Relaxed structures from a DFT study of an O vacancy in amorphous In-Ga-Zn oxide (In:Ga:Zn = 3:2:1)

They can include metastable forms and reference structures, such as a clean host or a free molecule. Learned potentials proposed many of the starting structures, and made any amorphous part.

A periodic cell (Ga24In36O101Zn12, charge +2), relaxed in r2SCAN:
173
Lattice="13.0706 0 0 0 13.0706 0 0 0 13.0706" pbc="T T T"
O 10.472 11.848 0.037
Ga 11.044 2.079 0.071
Zn 6.006 8.263 0.062
O 12.157 9.041 0.161
Zn 8.162 2.439 0.468
In 12.418 11.159 0.536
Ga 5.719 11.308 0.566
O 10.295 3.667 0.713
O 8.854 9.23 0.653
O 7.386 12.066 0.738
O 3.208 1.39 0.936
O 6.271 1.77 0.935
Ga 7.905 5.791 0.939
O 0.709 3.12 0.988
O 4.5 4.104 1.047
Zn 4.561 6.034 1.073
Zn 0.64 8.153 1.13
In 10.542 7.944 1.243
O 4.071 11.87 1.224
O 7.705 4.051 1.445
O 6.499 6.824 1.426
O 1.089 12.101 1.428
O 11.539 1.119 1.54
O 6.014 9.731 1.507
Ga 0.065 5.169 1.593
O 9.599 6.047 1.696
Ga 7.092 0.361 1.942
In 2.666 3.38 1.906
In 10.098 12.671 1.924
In 3.828 9.535 2.039
O 12.416 6.974 2.207
O 1.709 9.303 2.233
Ga 4.086 0.454 2.322
O 1.787 5.334 2.275
O 8.667 1.197 2.357
In 5.989 3.5 2.448
Ga 10.182 4.414 2.484
O 4.118 7.426 2.463
In 7.956 9.832 2.453
O 11.631 11.148 2.48
In 12.772 2.247 2.773
O 12.063 4.278 2.848
O 4.39 2.215 3.135
O 9.93 8.598 3.224
O 8.824 11.567 3.168
Ga 1.3 12.367 3.198
O 5.76 13.039 3.185
Zn 2.661 6.582 3.439
O 4.918 5.057 3.529
In 5.979 6.951 3.598
O 2.925 0.03 3.738
O 1.539 2.88 3.7
Ga 11.091 9.95 3.745
O 13.056 0.474 3.835
O 7.378 8.509 3.915
O 9.801 3.52 4.037
Ga 1.151 9.415 3.98
O 4.14 10.11 4.032
Ga 12.122 7.004 4.089
Zn 8.613 2.031 4.195
O 7.726 5.891 4.196
O 12.487 8.822 4.321
O 6.763 2.848 4.385
Ga 8.921 7.297 4.514
O 1.029 11.137 4.549
Ga 5.321 1.703 4.697
O 10.54 6.285 4.681
Zn 0.847 4.338 4.8
O 2.171 8.1 4.795
Zn 2.244 1.517 4.918
In 5.212 11.664 4.854
Ga 4.217 4.475 5.089
O 0.193 6.116 5.213
O 10.786 11.019 5.172
O 2.643 5.408 5.267
O 7.118 10.978 5.336
In 8.93 11.883 5.33
In 12.375 12.339 5.397
Zn 7.407 4.521 5.525
O 8.412 0.779 5.623
O 3.838 2.683 5.625
Zn 3.871 8.877 5.627
O 5.452 7.568 5.679
O 12.554 3.313 5.849
In 10.734 4.434 5.813
O 5.457 0.391 5.945
In 6.848 9.1 6.051
Ga 1.691 6.86 6.17
O 8.62 8.02 6.235
O 1.199 0.805 6.397
O 5.576 4.649 6.352
O 11.36 0.721 6.59
O 4.9 10.301 6.644
O 8.873 4.404 6.769
Ga 12.811 1.861 6.969
O 12.877 11.372 7.123
O 3.274 7.546 7.154
In 7.172 0.788 7.313
In 4.982 6.337 7.441
O 9.309 11.736 7.507
In 1.724 12.068 7.467
In 4.242 3.005 7.651
O 0.743 7.407 7.718
O 11.231 8.244 7.719
In 12.834 9.482 7.829
Ga 10.307 0.166 7.991
O 11.269 4.925 8.01
In 9.299 8.421 8.153
Ga 4.905 11.248 8.203
O 3.604 12.517 8.241
O 5.982 2.168 8.326
Zn 12.117 6.618 8.345
O 1.835 10.025 8.327
O 3.802 4.896 8.39
O 7.467 9.448 8.395
O 8.879 1.289 8.518
O 6.4 12.292 8.689
O 12.678 2.017 8.782
In 9.166 4.916 8.779
Zn 8.149 11.261 8.938
In 2.429 8.05 8.954
O 2.896 2.459 9.094
O 5.674 7.086 9.255
O 1.141 12.658 9.381
O 7.28 4.561 9.528
O 8.944 6.904 9.526
In 12.05 3.732 9.641
O 4.878 9.944 9.581
Ga 6.296 8.757 9.667
O 10.892 0.003 9.773
Ga 6.501 2.962 9.897
O 12.669 9.668 9.927
In 2.946 0.611 9.967
In 3.005 4.29 10.214
O 12.212 6.733 10.314
O 2.542 6.464 10.449
In 1.249 10.769 10.408
In 12.752 0.518 10.531
O 10.196 4.08 10.507
In 9.198 0.94 10.598
O 0.755 4.152 10.637
O 2.635 9.054 10.802
O 9.575 9.304 10.777
O 8.236 12.026 10.753
In 6.252 12.898 10.81
In 6.177 5.776 10.894
O 7.246 1.695 10.971
O 5.197 3.838 10.967
In 11.539 8.552 11.164
O 4.555 0.902 11.29
Ga 8.7 7.611 11.272
Ga 4.106 10.266 11.328
O 2.965 11.713 11.296
O 6.967 8.385 11.363
In 0.687 6.082 11.494
O 1.546 1.196 11.572
O 12.2 2.27 11.73
O 5.701 11.135 11.823
O 0.239 11.901 11.909
Ga 3.178 7.624 11.975
O 7.988 5.923 12.132
Ga 0.993 2.887 12.18
O 2.728 3.639 12.198
In 10.466 5.133 12.27
O 4.778 6.659 12.268
O 10.259 7.204 12.298
In 8.946 10.763 12.267
O 9.44 1.424 12.566
In 4.568 2.535 12.608
O 4.073 9.136 12.899
O 12.457 5.37 12.966
O 1.7 7.171 12.963
In 2.261 12.807 12.963

A periodic cell (Ga24In36O101Zn12, charge +2), relaxed in HSE06:
173
Lattice="13.0706 0 0 0 13.0706 0 0 0 13.0706" pbc="T T T"
O 10.441 11.856 0.04
Ga 11.027 2.081 0.069
Zn 6.007 8.251 0.051
O 12.139 9.049 0.169
Zn 8.131 2.435 0.442
In 12.389 11.171 0.516
Ga 5.705 11.3 0.577
O 10.298 3.683 0.704
O 8.86 9.233 0.666
O 7.365 12.049 0.788
O 3.212 1.381 0.926
O 6.256 1.767 0.93
Ga 7.905 5.783 0.926
O 0.743 3.086 0.994
O 4.473 4.088 1.048
Zn 4.572 6.024 1.072
Zn 0.638 8.166 1.117
In 10.528 7.935 1.245
O 4.07 11.866 1.242
O 7.669 4.046 1.413
O 6.497 6.807 1.427
O 1.067 12.104 1.405
O 11.499 1.133 1.549
O 6.01 9.72 1.503
Ga 0.076 5.18 1.61
O 9.585 6.041 1.711
Ga 7.065 0.371 1.944
In 2.664 3.368 1.929
In 10.081 12.662 1.929
In 3.842 9.519 2.053
O 12.412 6.966 2.198
O 1.732 9.286 2.234
Ga 4.071 0.448 2.323
O 1.796 5.326 2.275
O 8.651 1.169 2.365
In 5.973 3.494 2.436
In 7.944 9.837 2.441
Ga 10.192 4.41 2.481
O 4.131 7.42 2.481
O 11.619 11.154 2.454
In 12.78 2.237 2.745
O 12.068 4.259 2.83
O 4.376 2.218 3.132
O 9.946 8.586 3.224
O 8.861 11.521 3.184
Ga 1.273 12.373 3.174
O 5.745 13.061 3.202
O 4.938 5.053 3.531
Zn 2.67 6.577 3.451
In 5.993 6.947 3.596
O 2.886 0.05 3.712
O 1.521 2.885 3.711
Ga 11.082 9.969 3.728
O 13.037 0.478 3.825
O 7.38 8.512 3.898
O 9.796 3.532 4.037
Ga 1.149 9.419 3.97
O 4.171 10.129 4.027
Ga 12.12 7.018 4.081
Zn 8.607 2.03 4.192
O 7.731 5.911 4.215
O 12.484 8.833 4.281
O 6.755 2.848 4.371
Ga 8.935 7.305 4.502
O 1.013 11.141 4.511
Ga 5.321 1.699 4.684
O 10.555 6.292 4.698
Zn 0.833 4.341 4.814
O 2.179 8.128 4.807
Zn 2.24 1.516 4.917
In 5.242 11.663 4.863
Ga 4.227 4.482 5.09
O 0.221 6.142 5.178
O 10.8 11.044 5.153
O 2.657 5.421 5.272
O 7.134 10.975 5.348
In 8.941 11.879 5.339
In 12.389 12.344 5.395
Zn 7.405 4.535 5.536
O 8.408 0.766 5.626
O 3.852 2.692 5.629
Zn 3.883 8.891 5.625
O 5.458 7.58 5.686
In 10.717 4.441 5.816
O 5.46 0.393 5.937
O 12.535 3.337 5.884
In 6.856 9.095 6.025
Ga 1.697 6.881 6.164
O 8.631 8.043 6.213
O 1.189 0.806 6.401
O 5.574 4.68 6.353
O 11.37 0.706 6.602
O 4.91 10.315 6.645
O 8.879 4.417 6.788
Ga 12.802 1.862 6.971
O 12.911 11.352 7.092
O 3.272 7.547 7.175
In 7.167 0.792 7.31
In 4.971 6.348 7.45
O 9.322 11.725 7.505
In 1.715 12.081 7.494
In 4.252 3.009 7.648
O 0.738 7.427 7.706
O 11.226 8.279 7.768
In 12.828 9.502 7.867
Ga 10.302 0.159 7.992
O 11.268 4.947 8.019
In 9.286 8.394 8.13
Ga 4.901 11.244 8.209
O 5.997 2.193 8.303
O 3.591 12.502 8.263
O 3.826 4.885 8.4
Zn 12.115 6.643 8.366
O 7.481 9.434 8.399
O 1.821 10.034 8.358
O 8.865 1.256 8.523
O 6.393 12.298 8.685
O 12.673 2.023 8.782
In 9.176 4.918 8.797
Zn 8.138 11.259 8.921
In 2.401 8.055 8.956
O 2.908 2.454 9.078
O 5.713 7.071 9.251
O 1.135 12.663 9.398
O 8.956 6.905 9.522
In 12.066 3.744 9.611
O 7.316 4.535 9.571
O 4.902 9.951 9.594
Ga 6.307 8.751 9.67
O 10.892 0.016 9.772
Ga 6.505 2.947 9.897
In 2.936 0.621 9.971
O 12.68 9.665 9.958
In 2.996 4.281 10.194
O 12.242 6.751 10.338
O 2.541 6.461 10.436
In 1.249 10.775 10.423
In 12.745 0.521 10.539
O 10.244 4.115 10.507
In 9.181 0.891 10.598
O 0.749 4.15 10.627
O 2.651 9.049 10.793
O 9.599 9.283 10.818
O 8.222 11.995 10.76
In 6.236 12.885 10.799
O 7.239 1.657 10.947
In 6.172 5.755 10.891
O 5.206 3.826 10.967
In 11.546 8.544 11.182
O 4.552 0.908 11.267
Ga 8.703 7.597 11.273
Ga 4.104 10.267 11.334
O 2.946 11.702 11.321
O 6.987 8.417 11.363
In 0.71 6.07 11.493
O 1.546 1.187 11.574
O 12.21 2.255 11.753
O 5.678 11.162 11.837
O 0.206 11.903 11.896
Ga 3.183 7.626 11.966
O 7.953 5.952 12.127
Ga 0.993 2.878 12.181
O 2.724 3.629 12.16
In 10.533 5.127 12.27
O 4.777 6.655 12.258
O 10.263 7.174 12.312
In 8.956 10.737 12.261
O 9.43 1.46 12.532
In 4.54 2.531 12.597
O 1.697 7.186 12.943
O 4.077 9.133 12.898
O 12.506 5.337 12.969
In 2.253 12.811 12.967

A periodic cell (Ga24In36O101Zn12, charge +2), relaxed in r2SCAN:
173
Lattice="13.0706 0 0 0 13.0706 0 0 0 13.0706" pbc="T T T"
O 10.491 11.85 0.027
Ga 11.022 2.114 0.056
Zn 6.012 8.255 0.074
O 12.17 9.02 0.159
Zn 7.996 2.21 0.503
In 12.434 11.127 0.508
Ga 5.731 11.337 0.543
O 8.877 9.223 0.65
O 10.362 3.711 0.708
O 7.399 12.097 0.651
O 6.137 1.776 0.908
Ga 7.902 5.726 0.946
O 3.179 1.397 0.96
O 0.691 3.161 0.977
O 4.479 4.126 1.07
Zn 4.575 6.036 1.09
Zn 0.651 8.133 1.137
In 10.551 7.918 1.248
O 4.087 11.887 1.203
O 6.522 6.806 1.437
O 1.101 12.056 1.409
O 11.572 1.154 1.511
O 7.76 3.98 1.468
O 6.032 9.755 1.502
Ga 0.051 5.166 1.589
O 9.58 6.05 1.726
In 2.656 3.396 1.882
In 10.2 12.694 1.913
In 3.847 9.532 2.039
O 12.405 6.989 2.228
O 1.725 9.28 2.239
Ga 4.175 0.473 2.285
O 1.764 5.344 2.296
Ga 7.368 12.97 2.29
O 8.683 1.175 2.363
In 5.998 3.43 2.417
O 11.599 11.124 2.446
Ga 10.167 4.399 2.473
O 4.139 7.423 2.483
In 7.975 9.74 2.453
In 12.781 2.271 2.775
O 12.062 4.295 2.868
O 8.632 11.67 3.068
O 4.422 2.174 3.169
O 9.919 8.636 3.231
Ga 1.346 12.368 3.17
O 5.788 12.94 3.202
Zn 2.662 6.59 3.437
O 4.95 5.022 3.535
In 5.992 6.907 3.614
O 2.975 0.012 3.712
O 1.56 2.876 3.69
Ga 11.141 9.929 3.747
O 0 0.465 3.783
O 7.38 8.476 3.936
O 9.82 3.514 4.041
Ga 1.18 9.416 3.986
O 4.111 10.093 4.043
Ga 12.136 6.993 4.108
Zn 8.616 2.05 4.204
O 7.74 5.875 4.242
O 12.509 8.819 4.349
O 6.773 2.844 4.412
O 1.029 11.144 4.519
Ga 8.921 7.283 4.556
Ga 5.324 1.722 4.743
O 10.549 6.306 4.715
Zn 0.863 4.335 4.79
O 2.17 8.088 4.807
Zn 2.268 1.494 4.888
In 5.169 11.654 4.873
Ga 4.222 4.472 5.09
O 10.759 11.115 5.056
O 0.194 6.102 5.235
O 2.651 5.407 5.268
O 7.109 10.955 5.293
In 8.904 11.872 5.38
In 12.403 12.368 5.378
O 8.382 0.765 5.611
O 3.828 2.684 5.637
Zn 7.402 4.496 5.55
Zn 3.878 8.854 5.631
O 5.46 7.555 5.694
O 12.563 3.302 5.835
In 10.746 4.433 5.815
O 5.449 0.384 5.96
In 6.842 9.096 6.071
Ga 1.698 6.848 6.184
O 8.63 8.047 6.258
O 1.182 0.78 6.36
O 5.568 4.638 6.372
O 11.361 0.714 6.592
O 4.907 10.294 6.651
O 8.885 4.386 6.777
Ga 12.816 1.86 6.966
O 12.876 11.339 7.078
O 3.279 7.545 7.163
In 7.153 0.799 7.322
In 4.984 6.331 7.457
O 9.339 11.693 7.517
In 1.714 12.056 7.462
In 4.226 3.02 7.662
O 0.75 7.398 7.73
O 11.229 8.24 7.718
In 12.842 9.466 7.833
Ga 10.314 0.15 7.996
O 11.278 4.918 8.007
In 9.305 8.438 8.184
Ga 4.899 11.244 8.212
O 3.594 12.511 8.231
O 5.968 2.177 8.329
Zn 12.117 6.613 8.346
O 1.835 10.021 8.332
O 3.784 4.906 8.401
O 7.461 9.453 8.407
O 8.872 1.256 8.51
O 6.397 12.288 8.687
O 12.689 2.015 8.776
In 9.17 4.919 8.781
Zn 8.148 11.266 8.948
In 2.437 8.046 8.965
O 2.87 2.463 9.09
O 5.677 7.086 9.267
O 1.13 12.654 9.369
O 7.28 4.565 9.522
O 8.948 6.906 9.54
In 12.059 3.725 9.642
O 4.863 9.932 9.579
Ga 6.292 8.759 9.68
O 10.891 0.007 9.776
Ga 6.495 2.969 9.899
O 12.666 9.664 9.927
In 2.935 0.612 9.958
In 3.01 4.286 10.231
O 12.209 6.733 10.315
In 1.248 10.767 10.406
In 12.75 0.514 10.537
O 10.199 4.074 10.496
O 2.552 6.463 10.461
In 9.198 0.946 10.605
O 0.756 4.159 10.65
O 2.632 9.05 10.815
O 9.567 9.314 10.782
O 8.235 12.035 10.752
In 6.246 12.904 10.816
In 6.183 5.772 10.903
O 7.245 1.695 10.96
O 5.19 3.846 10.963
In 11.53 8.551 11.164
O 4.543 0.906 11.264
Ga 8.694 7.616 11.287
Ga 4.099 10.265 11.333
O 2.958 11.711 11.296
O 6.966 8.39 11.375
In 0.69 6.095 11.496
O 1.535 1.19 11.573
O 12.191 2.276 11.715
O 5.699 11.128 11.804
O 0.231 11.897 11.891
Ga 3.189 7.62 11.986
O 7.987 5.913 12.14
Ga 0.992 2.885 12.176
O 2.734 3.618 12.206
In 10.465 5.14 12.251
O 4.792 6.665 12.28
O 10.252 7.207 12.3
In 8.931 10.786 12.285
O 9.427 1.432 12.576
In 4.593 2.526 12.624
O 4.079 9.137 12.91
O 12.447 5.436 12.973
O 1.719 7.159 12.976
In 2.277 12.816 12.969

A periodic cell (Ga24In36O101Zn12, charge +2), relaxed in HSE06:
173
Lattice="13.0706 0 0 0 13.0706 0 0 0 13.0706" pbc="T T T"
Ga 11.005 2.117 0.049
O 10.461 11.862 0.034
Zn 6.01 8.243 0.064
O 12.153 9.033 0.166
Zn 7.98 2.204 0.508
In 12.406 11.143 0.488
Ga 5.717 11.333 0.545
O 10.36 3.721 0.703
O 8.882 9.225 0.665
O 7.382 12.084 0.666
O 6.114 1.803 0.882
Ga 7.904 5.719 0.943
O 3.182 1.397 0.961
O 0.716 3.137 0.977
O 4.448 4.118 1.079
Zn 4.585 6.029 1.091
Zn 0.648 8.148 1.122
O 4.082 11.893 1.203
In 10.54 7.914 1.25
O 6.521 6.793 1.441
O 1.076 12.068 1.38
O 11.533 1.171 1.52
O 7.738 3.98 1.467
O 6.027 9.752 1.497
Ga 0.058 5.177 1.601
O 9.572 6.048 1.739
In 2.65 3.387 1.895
In 10.19 12.692 1.919
In 3.864 9.509 2.052
O 12.398 6.986 2.217
O 1.749 9.263 2.237
Ga 4.168 0.468 2.289
O 1.768 5.34 2.295
Ga 7.369 12.933 2.309
O 8.668 1.149 2.366
In 5.981 3.422 2.406
In 7.965 9.733 2.445
O 11.58 11.126 2.421
Ga 10.175 4.398 2.473
O 4.151 7.414 2.503
In 12.79 2.265 2.744
O 12.066 4.277 2.852
O 8.63 11.648 3.069
Ga 1.322 12.378 3.14
O 4.429 2.163 3.175
O 9.927 8.632 3.232
O 5.783 12.925 3.2
Zn 2.667 6.583 3.45
O 4.969 5.015 3.541
In 6.005 6.899 3.616
O 2.94 0.028 3.684
O 1.548 2.881 3.692
Ga 11.14 9.941 3.733
O 13.056 0.475 3.772
O 7.377 8.478 3.924
O 9.817 3.525 4.045
Ga 1.181 9.419 3.972
O 4.141 10.109 4.036
Ga 12.137 7.003 4.097
Zn 8.609 2.052 4.199
O 7.745 5.894 4.262
O 12.508 8.826 4.314
O 6.77 2.848 4.411
Ga 8.935 7.29 4.546
O 1.004 11.148 4.47
Ga 5.328 1.728 4.747
O 10.563 6.312 4.727
Zn 0.853 4.336 4.801
O 2.178 8.114 4.816
Zn 2.264 1.491 4.88
In 5.208 11.647 4.876
O 10.765 11.148 5.023
Ga 4.233 4.48 5.094
O 0.223 6.126 5.2
O 2.664 5.418 5.275
O 7.131 10.949 5.315
In 8.915 11.872 5.397
In 12.414 12.375 5.372
O 8.38 0.755 5.616
O 3.841 2.693 5.645
Zn 7.403 4.509 5.563
Zn 3.889 8.866 5.629
O 5.464 7.563 5.703
In 10.732 4.44 5.821
O 5.46 0.379 5.947
O 12.548 3.326 5.866
In 6.849 9.087 6.051
Ga 1.703 6.868 6.177
O 8.64 8.067 6.237
O 1.175 0.781 6.361
O 5.565 4.667 6.377
O 11.373 0.701 6.603
O 4.918 10.305 6.649
O 8.894 4.41 6.799
Ga 12.811 1.863 6.965
O 12.914 11.316 7.036
O 3.275 7.547 7.183
In 7.149 0.801 7.322
In 4.97 6.34 7.467
O 9.351 11.694 7.518
In 1.704 12.069 7.487
In 4.231 3.024 7.663
O 0.744 7.421 7.716
O 11.224 8.271 7.753
In 12.834 9.484 7.864
Ga 10.309 0.154 7.997
O 11.284 4.937 8.021
In 9.292 8.405 8.161
Ga 4.894 11.237 8.215
O 5.985 2.208 8.299
O 3.581 12.492 8.253
O 3.793 4.896 8.405
Zn 12.116 6.638 8.367
O 7.477 9.437 8.412
O 1.819 10.029 8.361
O 8.859 1.233 8.514
O 6.39 12.29 8.681
O 12.686 2.02 8.774
In 9.186 4.923 8.802
Zn 8.139 11.261 8.935
In 2.408 8.05 8.967
O 2.889 2.457 9.086
O 5.719 7.066 9.26
O 1.123 12.661 9.382
O 8.966 6.908 9.543
In 12.075 3.731 9.622
O 7.322 4.541 9.57
O 4.881 9.932 9.586
Ga 6.3 8.749 9.681
O 10.887 0.029 9.775
Ga 6.5 2.959 9.895
O 12.667 9.669 9.947
In 2.924 0.617 9.966
In 3.006 4.279 10.218
O 12.239 6.764 10.335
O 2.546 6.459 10.449
In 1.242 10.771 10.417
In 12.741 0.511 10.549
O 10.247 4.108 10.501
In 9.175 0.901 10.605
O 0.752 4.156 10.648
O 2.641 9.042 10.806
O 9.581 9.303 10.835
O 8.22 12.007 10.758
In 6.227 12.888 10.804
O 7.23 1.655 10.924
In 6.187 5.755 10.905
O 5.199 3.838 10.955
In 11.532 8.555 11.18
O 4.534 0.898 11.254
Ga 8.699 7.609 11.294
Ga 4.092 10.259 11.335
O 2.935 11.694 11.319
O 6.978 8.405 11.372
In 0.704 6.085 11.495
O 1.534 1.171 11.582
O 12.202 2.26 11.733
O 5.675 11.142 11.809
O 0.185 11.89 11.868
Ga 3.191 7.616 11.978
O 7.964 5.937 12.144
Ga 0.996 2.871 12.175
O 2.738 3.598 12.171
In 10.515 5.139 12.257
O 4.789 6.657 12.271
O 10.258 7.185 12.314
In 8.93 10.772 12.292
O 9.412 1.468 12.545
In 4.578 2.523 12.615
O 4.08 9.129 12.909
O 12.482 5.409 12.974
O 1.713 7.169 12.957
In 2.293 12.818 12.979

A periodic cell (Ga24In36O101Zn12, charge +2), relaxed in r2SCAN:
173
Lattice="13.0706 0 0 0 13.0706 0 0 0 13.0706" pbc="T T T"
In 2.449 12.85 0.004
Ga 10.927 2.123 0.151
O 12.174 9.168 0.213
O 10.402 12.033 0.399
Ga 5.617 11.338 0.488
In 12.349 11.282 0.641
O 7.293 12.07 0.643
Zn 7.984 2.319 0.653
O 8.864 9.291 0.685
O 6.11 1.833 0.916
O 10.343 3.721 0.87
O 0.603 3.204 0.956
O 3.207 1.471 1.089
O 4.506 4.18 1.106
Ga 7.877 5.812 1.051
Zn 4.592 6.087 1.147
Zn 0.673 8.189 1.071
In 10.565 8.037 1.234
O 4.042 11.963 1.204
O 5.905 9.735 1.362
O 1.047 12.194 1.411
O 6.532 6.933 1.5
O 11.565 1.222 1.613
O 7.718 4.077 1.586
Ga 0.042 5.279 1.594
In 2.604 3.506 1.724
O 9.642 6.105 1.668
In 3.811 9.446 2.018
O 12.412 7.074 2.211
O 1.695 9.301 2.244
O 8.534 1.229 2.319
O 1.764 5.411 2.275
In 10.232 12.829 2.346
Ga 7.339 12.927 2.283
Ga 4.255 0.555 2.354
In 7.857 9.748 2.392
In 5.98 3.503 2.506
O 4.1 7.381 2.538
Ga 10.254 4.517 2.599
O 11.647 11.213 2.743
In 12.819 2.35 2.789
O 12.134 4.385 2.927
O 8.483 11.628 3.149
Ga 1.372 12.366 3.205
O 5.774 12.808 3.178
O 4.594 2.165 3.301
O 9.834 8.657 3.251
Zn 2.647 6.569 3.53
O 1.643 2.966 3.61
O 3.036 -0.001 3.749
In 5.996 7.046 3.66
O 5.133 5.032 3.764
O 0.221 0.624 3.945
O 6.875 8.966 3.913
Ga 11.088 9.893 3.89
Ga 1.201 9.465 4.021
O 3.917 10.124 3.978
Zn 8.913 2.042 4.109
Ga 12.251 7.018 4.096
O 9.869 3.676 4.181
O 7.809 6.097 4.199
O 10.14 0.403 4.397
O 12.523 8.837 4.367
O 1.03 11.188 4.545
O 7.056 2.771 4.631
Ga 9.107 7.329 4.571
O 10.659 6.315 4.666
Zn 2.25 1.549 4.751
Zn 0.987 4.362 4.805
In 4.871 11.728 4.798
Ga 5.439 1.94 4.917
O 2.15 8.106 4.873
O 0.274 6.111 5.212
In 12.052 12.567 5.215
O 2.727 5.447 5.325
In 8.934 11.993 5.349
Ga 4.379 4.65 5.401
O 10.677 10.857 5.398
Zn 7.524 4.628 5.545
O 5.429 7.73 5.615
Zn 3.812 8.888 5.625
O 3.958 2.85 5.742
O 6.991 11.493 5.801
O 5.13 0.444 5.944
O 8.646 8.421 5.948
O 12.749 3.431 5.968
In 10.913 4.59 5.979
In 6.76 9.382 5.997
Ga 1.751 6.832 6.255
O 1.636 1.133 6.6
O 5.752 4.944 6.588
O 4.67 10.426 6.577
O 11.584 0.955 6.704
O 8.981 4.798 6.796
O 12.803 11.508 6.884
O 8.746 0.237 7.077
Ga -0.001 2.013 7.105
O 3.423 7.468 7.275
In 6.699 0.039 7.388
O 11.104 8.024 7.449
In 1.571 12.113 7.434
In 3.806 1.698 7.471
In 5.431 6.766 7.477
In 11.619 10.002 7.553
O 0.895 7.175 7.822
Ga 10.253 0.942 7.944
In 9.095 8.302 7.968
O 6.872 8.572 8.031
O 9.578 10.374 8.017
O 5.828 1.902 8.115
O 11.362 4.954 8.148
O 3.469 12.786 8.234
Ga 4.293 10.978 8.316
Zn 12.168 6.748 8.403
O 2.385 10.339 8.384
O 5.931 11.888 8.846
O 12.817 1.989 8.926
O 9.77 2.424 8.947
In 9.211 4.845 8.885
In 2.382 8.115 8.927
O 2.93 2.519 9.159
O 0.992 12.655 9.38
O 7.27 4.441 9.534
O 5.418 6.855 9.547
O 12.442 9.857 9.529
Ga 6.291 2.903 9.579
O 8.897 6.986 9.577
Zn 9.45 11.252 9.642
O 10.598 13.003 9.576
In 11.868 3.585 9.748
Ga 6.125 8.582 9.724
O 4.61 9.628 9.671
In 2.726 0.615 10.134
O 12.373 7.113 10.322
In 1.066 10.725 10.315
In 2.942 4.198 10.381
O 2.573 6.275 10.447
In 12.515 0.382 10.545
In 9.103 1.223 10.597
O 7.06 1.594 10.615
O 10.241 4.391 10.705
In 6.155 12.768 10.742
O 5.076 3.769 10.835
O 0.664 4.085 10.757
O 2.302 8.924 10.839
O 8.271 12.207 10.88
In 6.252 5.608 11.007
O 9.617 9.645 10.981
In 11.591 8.84 11.156
Ga 8.737 7.79 11.269
O 4.393 0.755 11.42
O 6.996 8.479 11.35
Ga 3.888 10.167 11.357
O 2.724 11.606 11.358
In 0.59 6.08 11.47
O 1.357 1.045 11.723
O 12.033 2.154 11.73
O 12.797 11.669 11.718
O 5.506 11.073 11.773
Ga 3.14 7.473 11.949
Ga 0.858 2.797 12.206
O 7.992 5.961 12.24
O 2.691 3.44 12.311
O 4.81 6.613 12.327
O 10.268 7.39 12.264
In 10.343 5.288 12.502
In 8.878 11.029 12.54
O 9.304 1.613 12.564
In 4.628 2.487 12.637
O 3.923 9.028 12.862
O 12.375 5.51 13.011
O 1.682 7.053 12.978
Zn 5.968 8.251 13.056
